Relaxed structures from a DFT study of an adlayer of NH2 on Ru/Si-terminated CsCl-type RuSi(110)

They can include metastable forms and reference structures, such as a clean host or a free molecule. Learned potentials proposed many of the starting structures, and made any amorphous part.

A slab (H16N8Ru32Si32), relaxed in rev-vdW-DF2 with the first 32 atoms held:
88
Lattice="10.1525 0 0 -3.3842 9.5719 0 0 0 22.5" pbc="T T F"
Ru 0.846 1.196 6
Si 3.384 1.196 6
Ru 5.922 1.196 6
Si 8.46 1.196 6
Si 0 3.59 6
Ru 2.538 3.59 6
Si 5.076 3.59 6
Ru 7.614 3.59 6
Ru -0.846 5.982 6
Si 1.692 5.982 6
Ru 4.23 5.982 6
Si 6.768 5.982 6
Si -1.692 8.375 6
Ru 0.846 8.375 6
Si 3.384 8.375 6
Ru 5.922 8.375 6
Si 0 0 8.072
Ru 2.538 0 8.072
Si 5.076 0 8.072
Ru 7.614 0 8.072
Ru -0.846 2.393 8.072
Si 1.692 2.393 8.072
Ru 4.23 2.393 8.072
Si 6.768 2.393 8.072
Si -1.692 4.786 8.072
Ru 0.846 4.786 8.072
Si 3.384 4.786 8.072
Ru 5.922 4.786 8.072
Ru -2.538 7.179 8.072
Si 0 7.179 8.072
Ru 2.538 7.179 8.072
Si 5.076 7.179 8.072
Ru -0.871 5.912 10.025
Ru 4.258 5.97 10.035
Ru 5.923 8.393 10.011
Ru 5.873 1.176 10.147
Ru 0.878 1.263 10.09
Ru 2.565 3.614 10.122
Si 1.665 5.965 10.125
Si 6.742 5.986 10.12
Si -1.723 8.406 10.148
Ru 0.784 8.364 10.064
Si 3.433 8.392 10.118
Si 3.363 1.191 10.235
Ru 7.603 3.501 10.171
Si 0.008 3.584 10.241
Si 5.055 3.589 10.215
Si 8.534 1.168 10.263
Ru 2.568 7.179 11.963
Ru 7.608 7.159 12.007
Si -1.674 4.852 12.148
Ru 0.779 4.942 12.144
Ru 5.944 4.85 12.134
Ru 4.301 9.471 12.125
Ru 4.192 2.392 12.237
Ru -0.948 9.491 12.163
Si 1.712 9.558 12.245
Ru -0.796 2.395 12.288
Si 6.687 2.515 12.27
Si 3.331 4.73 12.274
Si 1.682 2.174 12.42
Si 0.066 7.224 12.419
Si 5.103 7.211 12.434
Si 6.691 9.368 12.866
N 6.02 0.047 13.831
N 7.732 2.492 13.782
N 0.671 2.434 13.933
N 2.376 4.839 13.86
N 5.332 6.135 13.936
N -0.269 8.218 13.951
H 5.635 0.888 14.365
H 7.697 1.641 14.352
N 4.433 2.251 14.372
H 7.709 3.334 14.366
H 0.577 3.351 14.375
H 2.316 5.716 14.383
H 2.691 8.782 14.414
H 2.457 4.038 14.499
H 4.538 5.771 14.471
H 0.479 8.635 14.513
H 0.47 1.643 14.571
H 6.108 6.37 14.558
H -1 7.838 14.556
N 6.725 9.334 14.672
H 3.543 2.021 14.831
H 4.745 3.146 14.766
H -2.605 8.986 15.164
H 5.871 9.061 15.16

A slab (H16N8Ru32Si32), relaxed in rev-vdW-DF2 with the first 32 atoms held:
88
Lattice="10.1525 0 0 -3.3842 9.5719 0 0 0 22.5" pbc="T T F"
Ru 0.846 1.196 6
Si 3.384 1.196 6
Ru 5.922 1.196 6
Si 8.46 1.196 6
Si 0 3.59 6
Ru 2.538 3.59 6
Si 5.076 3.59 6
Ru 7.614 3.59 6
Ru -0.846 5.982 6
Si 1.692 5.982 6
Ru 4.23 5.982 6
Si 6.768 5.982 6
Si -1.692 8.375 6
Ru 0.846 8.375 6
Si 3.384 8.375 6
Ru 5.922 8.375 6
Si 0 0 8.072
Ru 2.538 0 8.072
Si 5.076 0 8.072
Ru 7.614 0 8.072
Ru -0.846 2.393 8.072
Si 1.692 2.393 8.072
Ru 4.23 2.393 8.072
Si 6.768 2.393 8.072
Si -1.692 4.786 8.072
Ru 0.846 4.786 8.072
Si 3.384 4.786 8.072
Ru 5.922 4.786 8.072
Ru -2.538 7.179 8.072
Si 0 7.179 8.072
Ru 2.538 7.179 8.072
Si 5.076 7.179 8.072
Ru 0.9 1.191 10.031
Ru 5.899 1.246 10.03
Ru 2.516 3.639 10.031
Ru 7.67 3.584 10.031
Ru -0.869 6.032 10.031
Ru 4.285 5.977 10.031
Ru 0.9 8.371 10.031
Ru 5.899 8.425 10.031
Si 3.377 1.168 10.201
Si 8.436 1.182 10.201
Si -0.005 3.56 10.201
Si 5.052 3.573 10.201
Si 1.668 5.968 10.2
Si 6.762 5.953 10.201
Si 3.378 8.347 10.2
Si -1.716 8.36 10.201
Ru 7.372 0.086 12.136
Ru -0.683 2.192 12.138
Ru 3.986 2.477 12.138
Ru 6.083 4.583 12.138
Ru 0.605 4.872 12.136
Ru 2.7 6.98 12.136
Ru 7.371 7.262 12.137
Ru -0.685 9.37 12.139
Si 1.607 1.876 12.62
Si 6.31 2.139 12.619
Si 8.376 4.272 12.612
Si 2.93 4.535 12.613
Si 4.991 6.663 12.617
Si -0.457 6.925 12.618
Si 1.607 9.058 12.615
Si 6.313 9.318 12.614
N 1.994 0.869 14.121
N 5.232 2.17 14.121
N 8.763 3.271 14.116
N 1.856 4.566 14.118
N 5.379 5.657 14.119
N -1.536 6.956 14.12
N 1.996 8.057 14.12
N 5.239 9.351 14.118
H 1.246 0.478 14.703
H 8.584 0.636 14.677
H 2.813 1.115 14.682
H 5.114 1.334 14.703
H 8.016 2.881 14.701
H 5.19 3.025 14.681
H -0.569 3.518 14.674
H 1.74 3.732 14.703
H 4.632 5.266 14.702
H 1.814 5.423 14.675
H 6.2 5.902 14.677
H -1.655 6.12 14.702
H 1.248 7.669 14.705
H -1.578 7.811 14.68
H 2.817 8.304 14.676
H 5.122 8.517 14.703

A slab (H16N8Ru32Si32), relaxed in rev-vdW-DF2 with the first 32 atoms held:
88
Lattice="10.1525 0 0 -3.3842 9.5719 0 0 0 22.5" pbc="T T F"
Ru 0.846 1.196 6
Si 3.384 1.196 6
Ru 5.922 1.196 6
Si 8.46 1.196 6
Si 0 3.59 6
Ru 2.538 3.59 6
Si 5.076 3.59 6
Ru 7.614 3.59 6
Ru -0.846 5.982 6
Si 1.692 5.982 6
Ru 4.23 5.982 6
Si 6.768 5.982 6
Si -1.692 8.375 6
Ru 0.846 8.375 6
Si 3.384 8.375 6
Ru 5.922 8.375 6
Si 0 0 8.072
Ru 2.538 0 8.072
Si 5.076 0 8.072
Ru 7.614 0 8.072
Ru -0.846 2.393 8.072
Si 1.692 2.393 8.072
Ru 4.23 2.393 8.072
Si 6.768 2.393 8.072
Si -1.692 4.786 8.072
Ru 0.846 4.786 8.072
Si 3.384 4.786 8.072
Ru 5.922 4.786 8.072
Ru -2.538 7.179 8.072
Si 0 7.179 8.072
Ru 2.538 7.179 8.072
Si 5.076 7.179 8.072
Ru 4.261 5.979 10.04
Ru 5.928 8.426 10.018
Ru 5.898 1.183 10.145
Ru 0.853 1.251 10.145
Ru 2.538 3.629 10.145
Ru -0.83 5.905 10.111
Si 1.672 5.958 10.136
Si 6.743 5.984 10.118
Si -1.69 8.389 10.114
Ru 0.813 8.368 10.07
Si 3.417 8.372 10.122
Si 3.37 1.21 10.209
Si 8.459 1.188 10.232
Ru 7.604 3.534 10.155
Si 5.062 3.598 10.203
Si -0.004 3.582 10.255
Ru 2.549 7.152 11.986
Ru 7.594 7.187 11.988
Ru 5.958 4.861 12.136
Ru 4.269 9.416 12.131
Ru -0.905 9.521 12.116
Si 6.714 9.478 12.137
Si 5.063 0.011 12.201
Ru 4.21 2.402 12.218
Ru 9.318 2.354 12.267
Si 6.683 2.533 12.255
Ru 0.81 4.823 12.278
Si 3.389 4.757 12.272
Si -1.726 4.888 12.321
Si 0.022 7.233 12.3
Si 1.709 2.276 12.356
Si 5.052 7.151 12.509
N 6.001 0.012 13.776
N 7.699 2.428 13.78
N 0.705 2.155 13.918
N 2.435 4.766 13.863
N -0.731 4.959 13.899
N -0.261 8.19 13.893
N 5.397 6.096 13.997
H 5.621 0.855 14.319
H 7.648 1.548 14.303
H 0.696 1.257 14.409
N 4.451 2.217 14.363
H 7.595 3.233 14.409
H 2.35 5.63 14.407
H -0.688 5.822 14.449
H 2.662 8.742 14.354
H 2.545 3.949 14.478
H -0.749 4.146 14.521
H -1.093 8.009 14.459
H 0.493 8.584 14.466
H 0.716 2.933 14.585
H 4.641 5.718 14.577
H 6.199 6.355 14.577
H 3.563 1.972 14.816
H 4.755 3.109 14.772

A slab (H20N10Ru32Si32), relaxed in rev-vdW-DF2 with the first 32 atoms held:
94
Lattice="10.1525 0 0 -3.3842 9.5719 0 0 0 22.5" pbc="T T F"
Ru 0.846 1.196 6
Si 3.384 1.196 6
Ru 5.922 1.196 6
Si 8.46 1.196 6
Si 0 3.59 6
Ru 2.538 3.59 6
Si 5.076 3.59 6
Ru 7.614 3.59 6
Ru -0.846 5.982 6
Si 1.692 5.982 6
Ru 4.23 5.982 6
Si 6.768 5.982 6
Si -1.692 8.375 6
Ru 0.846 8.375 6
Si 3.384 8.375 6
Ru 5.922 8.375 6
Si 0 0 8.072
Ru 2.538 0 8.072
Si 5.076 0 8.072
Ru 7.614 0 8.072
Ru -0.846 2.393 8.072
Si 1.692 2.393 8.072
Ru 4.23 2.393 8.072
Si 6.768 2.393 8.072
Si -1.692 4.786 8.072
Ru 0.846 4.786 8.072
Si 3.384 4.786 8.072
Ru 5.922 4.786 8.072
Ru -2.538 7.179 8.072
Si 0 7.179 8.072
Ru 2.538 7.179 8.072
Si 5.076 7.179 8.072
Ru -0.857 5.96 10.038
Ru 4.183 6.003 10.033
Ru 5.956 8.38 9.977
Ru 0.876 1.277 10.082
Ru 7.644 3.505 10.102
Si 5.021 3.572 10.138
Si 6.719 5.985 10.09
Ru 0.871 8.343 10.113
Si -1.741 8.385 10.146
Si 3.379 1.185 10.228
Ru 5.873 1.191 10.189
Si 8.546 1.177 10.2
Si -0.01 3.597 10.239
Ru 2.539 3.633 10.226
Si 1.696 6.011 10.2
Si 3.45 8.354 10.162
Ru 5.882 4.757 11.974
Ru 7.49 7.105 12.019
Ru -0.964 9.474 12.092
Ru 4.395 9.481 12.09
Si 6.784 2.468 12.196
Ru 0.745 4.944 12.186
Ru 2.618 7.225 12.217
Si 1.806 9.542 12.212
Si 1.701 2.159 12.269
Ru -0.838 2.399 12.263
Ru 4.221 2.379 12.278
Si -1.698 4.843 12.296
Si 3.352 4.851 12.301
Si -0.025 7.19 12.278
Si 5.053 7.093 12.741
Si 6.754 9.335 12.849
N 4.881 0.924 13.768
N 0.764 2.387 13.791
N 7.685 2.435 13.822
N 3.626 3.872 13.833
N 7.983 5.698 13.848
N -0.278 8.158 13.818
H 4.103 0.578 14.336
H 0.855 3.306 14.278
N 0.789 4.987 14.316
H 7.059 5.62 14.298
H 0.642 8.107 14.341
H 5.65 1.247 14.362
H 0.683 1.583 14.423
H 7.782 1.571 14.363
H 7.68 3.259 14.435
H 2.798 3.706 14.42
H 4.417 4.167 14.411
N 2.363 7.53 14.356
H -1.065 7.878 14.403
H -1.449 5.997 14.512
N 5.316 6.586 14.462
H -0.129 4.841 14.749
H 1.12 5.884 14.68
H 3.007 8.271 14.656
N 6.816 9.247 14.659
H 2.696 6.691 14.845
H 5.943 7.256 14.929
H 4.478 6.477 15.035
H -2.448 9.301 15.16
H 6.043 9.536 15.26

A slab (H20N10Ru32Si32), relaxed in rev-vdW-DF2 with the first 32 atoms held:
94
Lattice="10.1525 0 0 -3.3842 9.5719 0 0 0 22.5" pbc="T T F"
Ru 0.846 1.196 6
Si 3.384 1.196 6
Ru 5.922 1.196 6
Si 8.46 1.196 6
Si 0 3.59 6
Ru 2.538 3.59 6
Si 5.076 3.59 6
Ru 7.614 3.59 6
Ru -0.846 5.982 6
Si 1.692 5.982 6
Ru 4.23 5.982 6
Si 6.768 5.982 6
Si -1.692 8.375 6
Ru 0.846 8.375 6
Si 3.384 8.375 6
Ru 5.922 8.375 6
Si 0 0 8.072
Ru 2.538 0 8.072
Si 5.076 0 8.072
Ru 7.614 0 8.072
Ru -0.846 2.393 8.072
Si 1.692 2.393 8.072
Ru 4.23 2.393 8.072
Si 6.768 2.393 8.072
Si -1.692 4.786 8.072
Ru 0.846 4.786 8.072
Si 3.384 4.786 8.072
Ru 5.922 4.786 8.072
Ru -2.538 7.179 8.072
Si 0 7.179 8.072
Ru 2.538 7.179 8.072
Si 5.076 7.179 8.072
Ru -0.836 5.957 9.971
Ru 5.952 8.378 9.994
Ru 0.869 1.302 10.089
Ru 7.604 3.475 10.068
Si 6.808 5.925 10.115
Ru 4.233 6.019 10.125
Si -1.705 8.388 10.108
Ru 0.835 8.368 10.055
Si 3.405 8.377 10.14
Si 3.363 1.208 10.202
Ru 5.865 1.175 10.227
Si 5.048 3.593 10.218
Ru 2.542 3.673 10.194
Si 1.644 6.02 10.183
Si 8.525 1.165 10.259
Si -0.064 3.627 10.281
Ru -2.439 7.108 11.977
Ru 6.056 4.777 12.081
Ru 4.37 9.354 12.124
Ru -0.98 9.505 12.099
Si 4.958 0.051 12.192
Ru 4.156 2.415 12.242
Si 6.789 2.523 12.237
Si 3.18 4.896 12.228
Ru 0.679 4.994 12.211
Si 5.222 7.114 12.191
Ru 2.538 7.344 12.166
Si 1.63 2.184 12.323
Ru 9.291 2.385 12.306
Si 0.096 7.292 12.477
Si 8.401 4.831 12.846
Si 6.731 9.338 12.77
N 3.569 3.892 13.739
N 4.827 1.014 13.797
N 7.651 2.194 13.837
N 5.407 6.187 13.789
N 0.714 2.407 13.871
N 3.424 8.42 13.929
N -0.372 8.199 14.004
H 7.742 1.253 14.234
H 5.623 1.376 14.332
H 0.741 3.353 14.337
H 4.416 4.1 14.272
H 4.562 5.996 14.341
H 4.019 0.827 14.393
H 2.786 3.655 14.36
N 0.995 5.088 14.371
H 6.133 6.604 14.382
H 0.63 1.611 14.511
H 7.747 2.952 14.529
H 1.887 5.568 14.54
H -1.144 7.76 14.516
H 4.045 7.89 14.543
H 2.747 8.913 14.516
N 6.759 9.068 14.544
N 8.269 5.007 14.625
H 0.39 8.43 14.65
H 0.307 5.738 14.765
H 7.35 5.052 15.06
H -2.536 9.109 15.094
H 5.925 9.162 15.124
H -1.153 4.725 15.28

A slab (H20N10Ru32Si32), relaxed in rev-vdW-DF2 with the first 32 atoms held:
94
Lattice="10.1525 0 0 -3.3842 9.5719 0 0 0 22.5" pbc="T T F"
Ru 0.846 1.196 6
Si 3.384 1.196 6
Ru 5.922 1.196 6
Si 8.46 1.196 6
Si 0 3.59 6
Ru 2.538 3.59 6
Si 5.076 3.59 6
Ru 7.614 3.59 6
Ru -0.846 5.982 6
Si 1.692 5.982 6
Ru 4.23 5.982 6
Si 6.768 5.982 6
Si -1.692 8.375 6
Ru 0.846 8.375 6
Si 3.384 8.375 6
Ru 5.922 8.375 6
Si 0 0 8.072
Ru 2.538 0 8.072
Si 5.076 0 8.072
Ru 7.614 0 8.072
Ru -0.846 2.393 8.072
Si 1.692 2.393 8.072
Ru 4.23 2.393 8.072
Si 6.768 2.393 8.072
Si -1.692 4.786 8.072
Ru 0.846 4.786 8.072
Si 3.384 4.786 8.072
Ru 5.922 4.786 8.072
Ru -2.538 7.179 8.072
Si 0 7.179 8.072
Ru 2.538 7.179 8.072
Si 5.076 7.179 8.072
Ru -0.854 5.959 9.985
Ru 0.872 8.371 10.015
Ru 5.991 8.413 10.036
Si 3.387 1.231 10.119
Ru 0.816 1.339 10.119
Ru 7.602 3.488 10.073
Ru 4.259 6.032 10.14
Si -1.654 8.334 10.096
Si 3.371 8.355 10.133
Ru 5.871 1.188 10.196
Si 8.468 1.182 10.229
Si 5.071 3.602 10.23
Ru 2.552 3.687 10.191
Si 6.842 5.944 10.165
Si 1.603 6.023 10.217
Si -0.081 3.639 10.296
Ru 2.531 0.007 11.955
Ru 6.087 4.792 12.102
Ru -2.369 7.187 12.063
Ru 4.289 9.331 12.101
Si 4.988 0.042 12.215
Si 1.668 2.315 12.223
Ru 4.169 2.415 12.232
Ru 0.664 4.95 12.245
Si 3.167 4.91 12.239
Si 5.215 7.103 12.189
Ru 2.494 7.305 12.188
Ru 9.275 2.338 12.302
Si 6.803 2.517 12.267
Si 6.718 9.441 12.317
Si 0.082 7.346 12.803
Si 8.413 4.897 12.932
N 3.6 3.881 13.719
N 4.785 0.978 13.808
N 0.758 2.234 13.8
N 5.394 6.172 13.793
N 7.66 2.156 13.866
N 3.422 8.401 13.936
N -2.97 8.642 13.905
H 4.451 4.094 14.242
H 7.724 1.213 14.259
H 0.805 3.14 14.344
H 4.013 0.658 14.401
H 0.785 1.388 14.376
H 5.556 1.36 14.365
H 2.825 3.642 14.35
N 1.035 4.877 14.4
H 4.561 5.978 14.36
H 6.18 6.469 14.373
H -2.063 8.792 14.366
N -0.128 7.841 14.537
H 2.76 8.912 14.524
H 7.771 2.903 14.563
H 1.884 5.428 14.579
H 4.055 7.886 14.551
H 6.442 8.459 14.59
N 8.276 4.95 14.734
H 0.314 5.438 14.859
H -0.791 7.232 15.034
H 7.343 4.911 15.145
H 0.743 7.876 15.076
H -1.192 4.512 15.353

A slab (H20N10Ru32Si32), relaxed in rev-vdW-DF2 with the first 32 atoms held:
94
Lattice="10.1525 0 0 -3.3842 9.5719 0 0 0 22.5" pbc="T T F"
Ru 0.846 1.196 6
Si 3.384 1.196 6
Ru 5.922 1.196 6
Si 8.46 1.196 6
Si 0 3.59 6
Ru 2.538 3.59 6
Si 5.076 3.59 6
Ru 7.614 3.59 6
Ru -0.846 5.982 6
Si 1.692 5.982 6
Ru 4.23 5.982 6
Si 6.768 5.982 6
Si -1.692 8.375 6
Ru 0.846 8.375 6
Si 3.384 8.375 6
Ru 5.922 8.375 6
Si 0 0 8.072
Ru 2.538 0 8.072
Si 5.076 0 8.072
Ru 7.614 0 8.072
Ru -0.846 2.393 8.072
Si 1.692 2.393 8.072
Ru 4.23 2.393 8.072
Si 6.768 2.393 8.072
Si -1.692 4.786 8.072
Ru 0.846 4.786 8.072
Si 3.384 4.786 8.072
Ru 5.922 4.786 8.072
Ru -2.538 7.179 8.072
Si 0 7.179 8.072
Ru 2.538 7.179 8.072
Si 5.076 7.179 8.072
Ru -0.827 5.981 9.995
Ru 5.953 8.38 9.986
Ru 0.875 1.288 10.077
Ru 7.592 3.515 10.07
Si 6.767 5.932 10.114
Ru 4.22 6.035 10.09
Si -1.72 8.376 10.113
Ru 0.885 8.368 10.084
Si 3.4 8.35 10.143
Si 3.361 1.194 10.215
Ru 5.859 1.22 10.249
Si 8.524 1.184 10.169
Si 5.023 3.604 10.205
Ru 2.558 3.655 10.156
Si 1.659 5.986 10.204
Si -0.064 3.607 10.251
Ru 7.605 7.089 11.981
Ru 4.383 9.439 12.037
Ru 5.968 4.803 12.099
Ru -0.955 9.471 12.076
Ru 9.276 2.345 12.247
Si 6.699 2.556 12.193
Ru 0.699 4.887 12.198
Ru 2.534 7.198 12.202
Si 1.748 9.516 12.192
Ru 4.129 2.395 12.269
Si 3.225 4.758 12.297
Si 1.584 2.115 12.372
Si -0.097 7.131 12.355
Si 4.979 7.122 12.37
Si 6.764 9.318 12.669
Si 8.382 4.778 12.815
N 4.843 0.925 13.732
N 7.623 2.092 13.701
N 0.619 2.317 13.894
N 3.566 3.788 13.862
N 5.396 6.168 13.894
N -0.296 8.109 13.888
H 7.703 1.144 14.101
H 4.088 0.555 14.314
H 5.627 1.242 14.311
N 2.414 7.59 14.334
H 7.741 2.848 14.413
H 0.594 3.272 14.353
H 4.418 3.979 14.394
N 0.878 4.939 14.362
H 6.159 6.601 14.423
H 0.645 8.092 14.379
N 6.799 8.928 14.432
H 0.487 1.526 14.531
H 2.823 3.424 14.467
H 4.603 5.979 14.517
H -1.058 7.812 14.501
N 8.217 4.707 14.597
H 1.858 5.108 14.597
H 3.122 8.287 14.598
H 0.41 5.787 14.697
H 2.629 6.762 14.902
H 7.421 5.15 15.048
H 5.94 8.851 14.982
H -2.549 9.153 15.021
H -1.091 4.708 15.176

A slab (H24N12Ru32Si32), relaxed in rev-vdW-DF2 with the first 32 atoms held:
100
Lattice="10.1525 0 0 -3.3842 9.5719 0 0 0 22.5" pbc="T T F"
Ru 0.846 1.196 6
Si 3.384 1.196 6
Ru 5.922 1.196 6
Si 8.46 1.196 6
Si 0 3.59 6
Ru 2.538 3.59 6
Si 5.076 3.59 6
Ru 7.614 3.59 6
Ru -0.846 5.982 6
Si 1.692 5.982 6
Ru 4.23 5.982 6
Si 6.768 5.982 6
Si -1.692 8.375 6
Ru 0.846 8.375 6
Si 3.384 8.375 6
Ru 5.922 8.375 6
Si 0 0 8.072
Ru 2.538 0 8.072
Si 5.076 0 8.072
Ru 7.614 0 8.072
Ru -0.846 2.393 8.072
Si 1.692 2.393 8.072
Ru 4.23 2.393 8.072
Si 6.768 2.393 8.072
Si -1.692 4.786 8.072
Ru 0.846 4.786 8.072
Si 3.384 4.786 8.072
Ru 5.922 4.786 8.072
Ru -2.538 7.179 8.072
Si 0 7.179 8.072
Ru 2.538 7.179 8.072
Si 5.076 7.179 8.072
Ru 0.819 1.228 10.026
Ru 2.587 3.593 10.037
Ru 4.203 6.014 10.026
Ru 5.972 8.379 10.037
Ru 5.94 1.185 10.185
Si 8.496 1.196 10.174
Si 3.334 1.278 10.211
Si 5.097 3.633 10.22
Ru 7.618 3.59 10.182
Ru -0.828 5.971 10.185
Si 1.727 5.982 10.174
Si 6.718 6.064 10.211
Si -1.672 8.419 10.22
Ru 0.85 8.376 10.182
Si 0.068 3.579 10.27
Si 3.452 8.366 10.27
Si 0.001 0.077 11.991
Si 3.385 4.862 11.991
Si 4.814 0.089 12.152
Ru 2.39 0.248 12.194
Si 6.911 2.183 12.192
Ru -0.825 2.474 12.245
Ru 4.332 2.458 12.231
Ru 1.066 4.673 12.211
Si 8.198 4.875 12.152
Ru 5.774 5.034 12.194
Si 0.142 6.969 12.192
Ru -2.436 7.244 12.231
Ru 2.559 7.26 12.245
Ru 4.451 9.459 12.211
Si 1.749 2.43 13.007
Si 5.133 7.216 13.007
N 8.632 3.996 13.645
N 1.864 8.782 13.645
N 5.938 2.282 13.682
N -0.83 7.068 13.683
N 0.326 2.041 14.112
N 3.175 2.837 14.083
N 3.71 6.827 14.112
N 6.559 7.623 14.083
H 5.909 3.235 14.202
H 7.867 3.683 14.25
H -0.674 4.362 14.177
H -0.859 8.021 14.202
H 1.099 8.469 14.25
H 2.71 9.148 14.177
H 5.979 1.464 14.3
H -0.789 6.25 14.3
N 2.589 0.004 14.377
N 7.66 0.151 14.388
H 3.335 3.788 14.417
N 5.973 4.79 14.376
N 0.891 4.936 14.388
H 6.72 8.573 14.417
H 0.16 1.094 14.455
H 3.544 5.88 14.455
H 7.949 1.104 14.632
H 1.181 5.889 14.633
H 3.486 0.337 14.741
H 6.87 5.123 14.741
H 3.476 2.171 14.797
H 0.046 2.712 14.834
H 6.859 6.956 14.797
H 3.43 7.498 14.834
H 1.889 0.484 14.946
H 1.493 4.325 14.947
H 5.273 5.269 14.946
H 4.878 9.112 14.947

A slab (H24N12Ru32Si32), relaxed in rev-vdW-DF2 with the first 32 atoms held:
100
Lattice="10.1525 0 0 -3.3842 9.5719 0 0 0 22.5" pbc="T T F"
Ru 0.846 1.196 6
Si 3.384 1.196 6
Ru 5.922 1.196 6
Si 8.46 1.196 6
Si 0 3.59 6
Ru 2.538 3.59 6
Si 5.076 3.59 6
Ru 7.614 3.59 6
Ru -0.846 5.982 6
Si 1.692 5.982 6
Ru 4.23 5.982 6
Si 6.768 5.982 6
Si -1.692 8.375 6
Ru 0.846 8.375 6
Si 3.384 8.375 6
Ru 5.922 8.375 6
Si 0 0 8.072
Ru 2.538 0 8.072
Si 5.076 0 8.072
Ru 7.614 0 8.072
Ru -0.846 2.393 8.072
Si 1.692 2.393 8.072
Ru 4.23 2.393 8.072
Si 6.768 2.393 8.072
Si -1.692 4.786 8.072
Ru 0.846 4.786 8.072
Si 3.384 4.786 8.072
Ru 5.922 4.786 8.072
Ru -2.538 7.179 8.072
Si 0 7.179 8.072
Ru 2.538 7.179 8.072
Si 5.076 7.179 8.072
Ru 5.902 1.152 10.096
Ru 0.866 1.257 10.123
Ru 7.594 3.545 10.096
Ru 2.558 3.65 10.124
Ru -0.867 5.938 10.097
Ru 4.25 6.043 10.124
Ru 0.826 8.331 10.096
Ru 5.942 8.436 10.123
Si 3.403 1.188 10.166
Si 8.457 1.219 10.197
Si -0.004 3.612 10.197
Si 5.096 3.582 10.166
Si 1.688 6.005 10.197
Si 6.788 5.975 10.166
Si -1.673 8.367 10.166
Si 3.38 8.398 10.197
Ru 4.255 2.376 12.146
Ru 5.947 4.769 12.146
Ru -2.514 7.162 12.146
Ru -0.821 9.555 12.146
Ru 7.619 0.037 12.176
Si 1.763 2.334 12.176
Ru -0.841 2.429 12.176
Si 3.454 4.728 12.176
Ru 0.85 4.823 12.176
Si 5.146 7.12 12.176
Ru 2.543 7.216 12.176
Si -3.315 9.514 12.176
Si 5.072 0.089 12.272
Si 6.765 2.482 12.273
Si -1.696 4.875 12.272
Si -0.004 7.268 12.272
N 0.81 2.259 13.72
N 2.503 4.652 13.72
N 4.194 7.045 13.72
N 5.887 9.438 13.721
N 6.083 0.133 13.817
N 7.776 2.526 13.818
N -0.685 4.919 13.816
N 1.007 7.312 13.817
H 1.199 1.404 14.235
H 2.893 3.796 14.235
H 4.583 6.19 14.236
H 6.276 8.583 14.237
N 2.296 0.062 14.287
H 9.401 0.697 14.302
N 3.987 2.455 14.287
H 0.94 3.091 14.3
N 5.681 4.848 14.287
H 2.633 5.483 14.302
N 7.372 7.241 14.287
H 4.324 7.876 14.301
H 5.984 0.976 14.39
H 7.825 1.695 14.41
H 7.676 3.367 14.393
H -0.637 4.088 14.408
H -0.783 5.761 14.391
H 1.057 6.481 14.409
H 0.909 8.153 14.393
H 2.747 8.875 14.41
H 3.349 1.703 14.561
H 5.044 4.095 14.562
H 6.735 6.489 14.563
H -1.727 8.882 14.562
H 4.828 2.337 14.862
H 6.523 4.731 14.86
H -1.938 7.123 14.862
H -0.246 9.515 14.861

A slab (H24N12Ru32Si32), relaxed in rev-vdW-DF2 with the first 32 atoms held:
100
Lattice="10.1525 0 0 -3.3842 9.5719 0 0 0 22.5" pbc="T T F"
Ru 0.846 1.196 6
Si 3.384 1.196 6
Ru 5.922 1.196 6
Si 8.46 1.196 6
Si 0 3.59 6
Ru 2.538 3.59 6
Si 5.076 3.59 6
Ru 7.614 3.59 6
Ru -0.846 5.982 6
Si 1.692 5.982 6
Ru 4.23 5.982 6
Si 6.768 5.982 6
Si -1.692 8.375 6
Ru 0.846 8.375 6
Si 3.384 8.375 6
Ru 5.922 8.375 6
Si 0 0 8.072
Ru 2.538 0 8.072
Si 5.076 0 8.072
Ru 7.614 0 8.072
Ru -0.846 2.393 8.072
Si 1.692 2.393 8.072
Ru 4.23 2.393 8.072
Si 6.768 2.393 8.072
Si -1.692 4.786 8.072
Ru 0.846 4.786 8.072
Si 3.384 4.786 8.072
Ru 5.922 4.786 8.072
Ru -2.538 7.179 8.072
Si 0 7.179 8.072
Ru 2.538 7.179 8.072
Si 5.076 7.179 8.072
Ru 0.801 1.205 10.041
Ru 2.585 3.584 10.039
Ru 5.928 1.243 10.138
Ru 4.192 6.01 10.073
Si 6.773 6.029 10.145
Ru 5.955 8.375 10.07
Si 8.492 1.206 10.186
Si 3.361 1.282 10.223
Si 5.061 3.595 10.231
Ru 7.655 3.587 10.16
Si 1.719 5.927 10.175
Ru -0.822 5.979 10.168
Ru 0.852 8.407 10.167
Si 3.363 8.379 10.178
Si -1.67 8.455 10.209
Si 0.063 3.542 10.276
Si 5.142 7.208 11.993
Ru 5.857 4.945 12.126
Si 8.278 4.866 12.12
Ru 4.295 9.497 12.133
Si 4.901 0.016 12.24
Ru 2.443 0.221 12.165
Si 6.871 2.259 12.192
Ru 1.044 4.638 12.196
Si 0.115 6.946 12.171
Ru 2.517 7.194 12.201
Ru -2.44 7.297 12.18
Si 10.127 0.042 12.271
Ru -0.846 2.423 12.282
Ru 4.345 2.436 12.289
Si 3.427 4.899 12.333
Si 1.75 2.4 13.008
N 8.585 3.982 13.629
N 5.965 2.3 13.742
N -0.878 7.019 13.663
N 1.837 8.578 13.724
N 6.886 8.533 13.789
N 3.324 6.002 13.854
N 0.323 2.022 14.131
N 3.154 2.795 14.128
H 7.738 3.881 14.213
H -0.698 4.299 14.175
H -0.853 7.945 14.198
N 7.562 0.094 14.32
H 6.11 1.454 14.318
H 6.013 3.201 14.275
N 6.088 4.942 14.298
H -0.952 6.196 14.265
H 4.156 6.415 14.281
H 1.072 8.239 14.31
H 6.046 8.193 14.256
H 2.652 8.95 14.274
N 0.783 4.842 14.416
H -2.485 8.639 14.444
N -0.746 9.57 14.385
H 0.183 1.092 14.534
H 3.289 3.734 14.513
H 2.554 5.898 14.516
H 8.091 0.924 14.614
H 6.72 5.692 14.603
H 3.584 0.231 14.7
H 3.456 2.1 14.812
H 0.055 2.735 14.815
H 5.221 5.086 14.824
H 0.798 5.8 14.778
H 2.028 0.605 14.94
H 4.581 8.895 14.863
H 1.417 4.302 15.011
